Relaxed structures: Pm-3m BaZrO3(110) on Imma MgB7(011)

3 cells of BaZrO3(110) on 2 of MgB7(011), with [1-10] along [100]; the film is strained by +4.8% and +0.4% in the plane and −1.3% along its normal. The learned potential PET-MAD placed the film on the substrate, for up to three pairs of terminations. DFT then relaxed up to 6 Å on each side of the interface, with the rest of the substrate held and the rest of the film rigid, and the same atoms of each slab alone.

The interface (168 B, 21 Ba, 24 Mg, 63 O and 21 Zr atoms), relaxed in r2SCAN+rVV10:
297
Lattice="5.9545 0 0 0 13.1902 0 0 0 51.84" pbc="T T F"
B 2.128 2.179 6.618
B 3.829 2.177 6.613
B 0.851 8.772 6.613
B 5.105 8.774 6.618
B 1.6 0.401 6.663
B 4.358 0.41 6.664
B 1.381 7.005 6.664
B 4.578 6.996 6.663
Mg 3 4.418 6.761
Mg 0.023 11.013 6.761
B 5.952 5.987 6.903
B 2.975 12.582 6.903
B 0.001 0.289 7.194
B 2.978 6.884 7.194
B 2.978 1.001 7.538
B 0.001 7.596 7.538
B 0.91 2.99 7.588
B 5.045 2.989 7.59
B 2.068 9.584 7.59
B 3.888 9.585 7.588
B 0.002 4.529 7.828
B 2.979 11.124 7.828
B 5.954 1.719 8.411
B 2.977 8.314 8.411
B 1.452 4.094 8.868
B 4.506 4.096 8.871
B 1.529 10.691 8.871
B 4.429 10.69 8.868
B 2.978 4.867 9.004
Mg 1.512 6.505 8.96
Mg 4.441 6.507 8.961
B 0.001 11.462 9.004
Mg 1.464 13.102 8.961
Mg 4.489 13.1 8.96
B 2.978 1.473 9.303
B 1.466 2.366 9.256
B 4.488 2.367 9.258
B 0.001 8.069 9.303
B 1.511 8.962 9.258
B 4.444 8.961 9.256
B 0.001 4.807 9.677
B 2.978 11.402 9.677
B 0.001 1.979 10.252
B 2.978 8.574 10.252
B 0.92 3.521 10.522
B 5.037 3.521 10.524
B 2.059 10.116 10.524
B 3.897 10.116 10.522
B 2.977 5.556 10.605
B 0 6.387 10.564
B 0 12.151 10.605
B 2.977 12.982 10.564
B 0 0.638 11.339
B 2.977 7.233 11.339
Mg 2.977 1.877 11.514
B 1.506 6.164 11.46
B 4.448 6.164 11.46
Mg 0 8.472 11.514
B 1.471 12.759 11.46
B 4.484 12.759 11.46
B 2.05 4.406 11.611
B 3.904 4.406 11.611
B 0.927 11.001 11.611
B 5.027 11.001 11.611
B 0.927 0.485 12.881
B 5.027 0.485 12.881
B 2.05 7.08 12.881
B 3.904 7.08 12.881
Mg 0 3.014 12.977
B 1.506 5.321 13.031
B 4.448 5.321 13.031
Mg 2.977 9.609 12.977
B 1.471 11.916 13.031
B 4.484 11.916 13.031
B 2.977 4.253 13.152
B 0 10.848 13.152
B 0 5.15 13.889
B 2.977 5.938 13.9
B 2.977 11.745 13.889
B 0 12.534 13.9
B 2.05 1.345 13.988
B 3.904 1.345 13.988
B 0.927 7.94 13.988
B 5.027 7.94 13.988
B 2.977 2.877 14.221
B 0 9.472 14.221
B 2.977 0.075 14.842
B 0 6.67 14.842
B 1.506 2.495 15.227
B 4.448 2.495 15.227
B 1.471 9.09 15.227
B 4.483 9.09 15.227
B 0 3.369 15.272
B 2.977 9.964 15.272
Mg 1.489 4.928 15.441
Mg 4.466 4.928 15.441
Mg 1.489 11.523 15.441
Mg 4.466 11.523 15.441
B 2.977 6.487 15.609
B 0 13.082 15.609
B 1.506 0.765 15.655
B 4.448 0.765 15.655
B 1.471 7.36 15.655
B 4.483 7.36 15.655
B 2.977 3.185 16.039
B 0 9.78 16.039
B 2.977 0.383 16.66
B 0 6.978 16.66
B 2.05 1.915 16.893
B 3.904 1.915 16.893
B 0.927 8.51 16.893
B 5.027 8.51 16.893
B 0 3.917 16.981
B 2.977 4.706 16.993
B 2.977 10.512 16.981
B 0 11.301 16.993
B 0 5.603 17.729
B 2.977 12.198 17.729
Mg 0 0.247 17.904
B 1.471 4.534 17.851
B 4.483 4.534 17.851
Mg 2.977 6.842 17.904
B 1.506 11.129 17.851
B 4.448 11.129 17.851
B 0.927 2.775 18.001
B 5.027 2.775 18.001
B 2.05 9.371 18.001
B 3.904 9.371 18.001
B 0.927 5.45 19.271
B 5.027 5.45 19.271
B 2.05 12.045 19.271
B 3.904 12.045 19.271
Mg 2.977 1.383 19.368
B 1.471 3.691 19.421
B 4.484 3.691 19.421
Mg 0 7.979 19.368
B 1.506 10.286 19.421
B 4.448 10.286 19.421
B 0 2.623 19.543
B 2.977 9.218 19.543
B 2.978 3.542 20.296
B 0 4.297 20.286
B 5.954 10.093 20.285
B 2.978 10.893 20.282
B 0.924 12.919 20.342
B 2.053 6.321 20.384
B 3.901 6.318 20.392
B 5.03 12.919 20.353
B 0 1.262 20.592
B 2.975 7.854 20.617
B 0.002 11.64 21.195
B 2.978 5.049 21.258
B 1.463 0.875 21.589
B 4.49 0.873 21.598
B 1.508 7.475 21.623
B 4.436 7.489 21.638
B 5.949 8.343 21.631
B 2.983 1.751 21.667
Mg 1.482 3.346 21.914
Mg 4.498 3.321 21.893
Mg 1.48 9.912 21.881
Mg 4.486 9.932 21.899
B 2.978 11.477 21.95
B 5.953 4.958 21.956
B 1.454 12.322 21.984
B 4.494 12.331 22.012
B 1.519 5.748 22.055
B 4.428 5.761 22.077
B 5.952 1.534 22.419
B 2.96 8.154 22.467
B 0.006 11.925 23.041
B 2.971 5.355 23.129
B 0.913 0.278 23.224
B 5.05 0.271 23.255
B 2.04 6.872 23.295
B 3.889 6.916 23.326
B 3.015 2.355 23.383
B 5.932 8.845 23.394
B 2.984 9.696 23.493
B 5.94 2.946 23.57
B 2.177 1.077 24.111
B 5.909 10.505 24.062
Mg 2.77 12.025 24.119
B 3.878 1.103 24.229
B 1.524 2.771 24.243
B 3.047 3.921 24.195
Mg 5.749 5.429 24.278
B 0.877 7.669 24.347
B 1.436 9.502 24.257
B 4.548 9.492 24.272
B 4.391 2.816 24.402
B 5.002 7.774 24.457
O 1.975 3.643 25.357
O 1.538 8.527 25.42
O 2.025 12.016 25.904
O 5.818 5.229 26.33
Zr 0.04 3.169 26.514
Ba 3.06 5.59 26.663
Zr 0.034 7.958 26.802
Zr 0.267 12.105 26.762
O 0.124 1.008 26.854
Ba 3.133 9.941 26.884
Ba 3.021 1.142 26.959
O 0.007 9.914 27.205
O 4.495 3.286 28.038
O 4.349 12.14 28.05
O 1.528 7.437 28.114
O 4.448 7.566 28.092
O 1.466 3.291 28.152
O 1.319 12.111 28.454
Ba 0.046 5.42 29.549
Ba 0.059 1.143 29.632
Zr 3.019 3.342 29.605
O 3.019 9.817 29.644
Zr 3.044 12.149 29.644
O 3.036 1.091 29.718
O 3.05 5.447 29.667
Zr 3.019 7.686 29.652
Ba 0.069 9.984 29.775
O 1.537 3.279 31.093
O 4.514 3.279 31.093
O 1.537 7.676 31.093
O 4.514 7.676 31.093
O 1.537 12.073 31.093
O 4.514 12.073 31.093
O 0.049 1.081 32.558
Ba 3.026 1.081 32.558
Zr 0.049 3.279 32.558
O 0.049 5.478 32.558
Ba 3.026 5.478 32.558
Zr 0.049 7.676 32.558
O 0.049 9.874 32.558
Ba 3.026 9.874 32.558
Zr 0.049 12.073 32.558
O 1.537 3.279 34.022
O 4.514 3.279 34.022
O 1.537 7.676 34.022
O 4.514 7.676 34.022
O 1.537 12.073 34.022
O 4.514 12.073 34.022
Ba 0.049 1.081 35.486
O 3.026 1.081 35.486
Zr 3.026 3.279 35.486
Ba 0.049 5.478 35.486
O 3.026 5.478 35.486
Zr 3.026 7.676 35.486
Ba 0.049 9.874 35.486
O 3.026 9.874 35.486
Zr 3.026 12.073 35.486
O 1.537 3.279 36.95
O 4.514 3.279 36.95
O 1.537 7.676 36.95
O 4.514 7.676 36.95
O 1.537 12.073 36.95
O 4.514 12.073 36.95
O 0.049 1.081 38.414
Ba 3.026 1.081 38.414
Zr 0.049 3.279 38.414
O 0.049 5.478 38.414
Ba 3.026 5.478 38.414
Zr 0.049 7.676 38.414
O 0.049 9.874 38.414
Ba 3.026 9.874 38.414
Zr 0.049 12.073 38.414
O 1.537 3.279 39.879
O 4.514 3.279 39.879
O 1.537 7.676 39.879
O 4.514 7.676 39.879
O 1.537 12.073 39.879
O 4.514 12.073 39.879
Ba 0.063 1.084 41.293
Ba 0.063 5.481 41.293
Ba 0.063 9.878 41.293
O 3.017 1.081 41.355
Zr 3.05 3.284 41.362
O 3.017 5.478 41.355
Zr 3.05 7.68 41.362
O 3.017 9.875 41.355
Zr 3.05 12.077 41.362
O 1.272 3.279 42.541
O 1.272 7.676 42.541
O 1.272 12.073 42.541
O 4.239 3.276 43.036
O 4.239 7.673 43.036
O 4.239 12.07 43.036
O 5.893 1.077 44.216
Zr 0.222 3.289 44.183
O 5.893 5.474 44.216
Zr 0.222 7.686 44.183
O 5.893 9.871 44.216
Zr 0.222 12.083 44.183
Ba 2.988 1.087 44.338
Ba 2.988 5.484 44.338
Ba 2.988 9.881 44.338
O 1.789 3.278 45.284
O 1.789 7.674 45.284
O 1.789 12.071 45.284

The strained slab of Pm-3m BaZrO3(110) alone (21 Ba, 63 O and 21 Zr atoms), relaxed in r2SCAN+rVV10:
105
Lattice="5.9545 0 0 0 13.1902 0 0 0 33.6" pbc="T T F"
O 1.771 3.299 7.004
O 1.77 7.696 7.003
O 1.771 12.093 7.004
Ba 2.986 1.104 7.946
Ba 2.985 5.501 7.947
Ba 2.985 9.898 7.946
O 5.899 1.099 8.101
Zr 0.217 3.306 8.117
O 5.9 5.495 8.101
Zr 0.216 7.703 8.117
O 5.899 9.892 8.101
Zr 0.217 12.099 8.117
O 4.233 3.298 9.248
O 4.232 7.695 9.247
O 4.233 12.091 9.248
O 1.278 3.301 9.75
O 1.278 7.698 9.75
O 1.278 12.095 9.75
O 3.024 1.102 10.937
Zr 3.054 3.301 10.929
O 3.024 5.498 10.937
Zr 3.054 7.698 10.929
O 3.024 9.895 10.937
Zr 3.054 12.094 10.929
Ba 0.07 1.103 10.998
Ba 0.07 5.5 10.998
Ba 0.07 9.897 10.998
O 1.543 3.3 12.408
O 4.52 3.3 12.408
O 1.543 7.697 12.408
O 4.52 7.697 12.408
O 1.543 12.093 12.408
O 4.52 12.093 12.408
O 0.054 1.101 13.873
Ba 3.031 1.101 13.873
Zr 0.054 3.3 13.873
O 0.054 5.498 13.873
Ba 3.031 5.498 13.873
Zr 0.054 7.697 13.873
O 0.054 9.895 13.873
Ba 3.031 9.895 13.873
Zr 0.054 12.093 13.873
O 1.543 3.3 15.337
O 4.52 3.3 15.337
O 1.543 7.697 15.337
O 4.52 7.697 15.337
O 1.543 12.093 15.337
O 4.52 12.093 15.337
Ba 0.054 1.101 16.801
O 3.031 1.101 16.801
Zr 3.031 3.3 16.801
Ba 0.054 5.498 16.801
O 3.031 5.498 16.801
Zr 3.031 7.697 16.801
Ba 0.054 9.895 16.801
O 3.031 9.895 16.801
Zr 3.031 12.093 16.801
O 1.543 3.3 18.265
O 4.52 3.3 18.265
O 1.543 7.697 18.265
O 4.52 7.697 18.265
O 1.543 12.093 18.265
O 4.52 12.093 18.265
O 0.054 1.101 19.729
Ba 3.031 1.101 19.729
Zr 0.054 3.3 19.729
O 0.054 5.498 19.729
Ba 3.031 5.498 19.729
Zr 0.054 7.697 19.729
O 0.054 9.895 19.729
Ba 3.031 9.895 19.729
Zr 0.054 12.093 19.729
O 1.543 3.3 21.193
O 4.52 3.3 21.193
O 1.543 7.697 21.193
O 4.52 7.697 21.193
O 1.543 12.093 21.193
O 4.52 12.093 21.193
Ba 0.069 1.105 22.608
Ba 0.069 5.502 22.608
Ba 0.069 9.898 22.608
O 3.022 1.102 22.67
Zr 3.055 3.304 22.677
O 3.022 5.499 22.67
Zr 3.055 7.701 22.677
O 3.022 9.895 22.67
Zr 3.055 12.098 22.677
O 1.278 3.3 23.856
O 1.278 7.696 23.856
O 1.278 12.093 23.856
O 4.245 3.297 24.351
O 4.245 7.694 24.351
O 4.245 12.09 24.351
O 5.898 1.098 25.531
Zr 0.227 3.31 25.498
O 5.898 5.494 25.531
Zr 0.227 7.707 25.498
O 5.898 9.891 25.531
Zr 0.227 12.103 25.498
Ba 2.993 1.108 25.653
Ba 2.993 5.505 25.653
Ba 2.993 9.901 25.653
O 1.794 3.298 26.599
O 1.794 7.695 26.599
O 1.794 12.092 26.599
